Relaxed structures from a DFT study of SiCl2SiCl3 adsorbed on Si-terminated NiSi2(111)

They can include metastable forms and reference structures, such as a clean host or a free molecule. Learned potentials proposed many of the starting structures, and made any amorphous part.

A slab (Cl5Ni36Si74), relaxed in rev-vdW-DF2 with the first 54 atoms held:
115
Lattice="11.5344 0 0 -5.7672 9.9891 0 0 0 30" pbc="T T F"
Si 0 2.22 6
Si 3.845 2.22 6
Si 7.69 2.22 6
Si -1.922 5.55 6
Si 1.922 5.55 6
Si 5.767 5.55 6
Si -3.845 8.879 6
Si 0 8.879 6
Si 3.845 8.879 6
Ni 1.922 1.11 6.785
Ni 5.767 1.11 6.785
Ni 9.612 1.11 6.785
Ni 0 4.44 6.785
Ni 3.845 4.44 6.785
Ni 7.69 4.44 6.785
Ni -1.922 7.769 6.785
Ni 1.922 7.769 6.785
Ni 5.767 7.769 6.785
Si 0 0 7.57
Si 3.845 0 7.57
Si 7.69 0 7.57
Si -1.922 3.33 7.57
Si 1.922 3.33 7.57
Si 5.767 3.33 7.57
Si -3.845 6.659 7.57
Si 0 6.659 7.57
Si 3.845 6.659 7.57
Si 1.922 1.11 9.139
Si 5.767 1.11 9.139
Si 9.612 1.11 9.139
Si 0 4.44 9.139
Si 3.845 4.44 9.139
Si 7.69 4.44 9.139
Si -1.922 7.769 9.139
Si 1.922 7.769 9.139
Si 5.767 7.769 9.139
Ni 0 0 9.924
Ni 3.845 0 9.924
Ni 7.69 0 9.924
Ni -1.922 3.33 9.924
Ni 1.922 3.33 9.924
Ni 5.767 3.33 9.924
Ni -3.845 6.659 9.924
Ni 0 6.659 9.924
Ni 3.845 6.659 9.924
Si 0 2.22 10.709
Si 3.845 2.22 10.709
Si 7.69 2.22 10.709
Si -1.922 5.55 10.709
Si 1.922 5.55 10.709
Si 5.767 5.55 10.709
Si -3.845 8.879 10.709
Si 0 8.879 10.709
Si 3.845 8.879 10.709
Si -1.889 3.312 12.274
Si 1.955 3.312 12.273
Si 5.799 3.31 12.275
Si -3.811 6.64 12.274
Si 0.034 6.64 12.277
Si 3.876 6.639 12.274
Si -5.734 9.97 12.265
Si -1.888 9.969 12.274
Si 1.954 9.969 12.274
Ni 0.036 2.194 13.059
Ni 3.876 2.197 13.061
Ni 7.728 2.198 13.058
Ni -1.885 5.53 13.066
Ni 1.957 5.528 13.07
Ni 5.802 5.533 13.059
Ni -3.814 8.862 13.059
Ni 0.035 8.857 13.07
Ni 3.885 8.862 13.058
Si 0.038 4.413 13.844
Si 1.965 7.749 13.84
Si -1.89 7.75 13.842
Si 1.96 1.088 13.857
Si 5.804 1.092 13.852
Si 9.65 1.088 13.855
Si 3.886 4.415 13.852
Si 7.724 4.415 13.851
Si 5.805 7.748 13.855
Si 0.058 2.189 15.437
Si 3.896 2.185 15.445
Si 7.744 2.185 15.44
Si 5.819 5.52 15.441
Si 3.9 8.847 15.435
Si -3.79 8.851 15.437
Si -1.877 5.513 15.456
Si 1.985 5.512 15.464
Si 0.053 8.856 15.466
Ni 0.052 4.401 16.14
Ni -1.879 7.74 16.136
Ni 1.986 7.742 16.13
Ni 1.975 1.079 16.168
Ni 5.822 1.087 16.161
Ni 9.669 1.078 16.165
Ni 3.907 4.402 16.16
Ni 7.736 4.403 16.161
Ni 5.822 7.739 16.165
Si -1.863 3.302 16.88
Si 1.967 3.305 16.901
Si 5.821 3.297 16.884
Si -3.787 6.63 16.881
Si 0.051 6.628 16.894
Si 3.891 6.633 16.897
Si -1.869 9.947 16.905
Si 1.977 9.948 16.893
Si -5.714 9.957 16.873
Si 0.199 6.753 19.248
Cl 0.362 8.74 19.847
Cl 1.896 5.738 19.894
Cl -1.861 3.925 20.314
Cl -3.282 6.954 20.336
Si -1.518 5.932 20.646
Cl -0.97 6.175 22.607
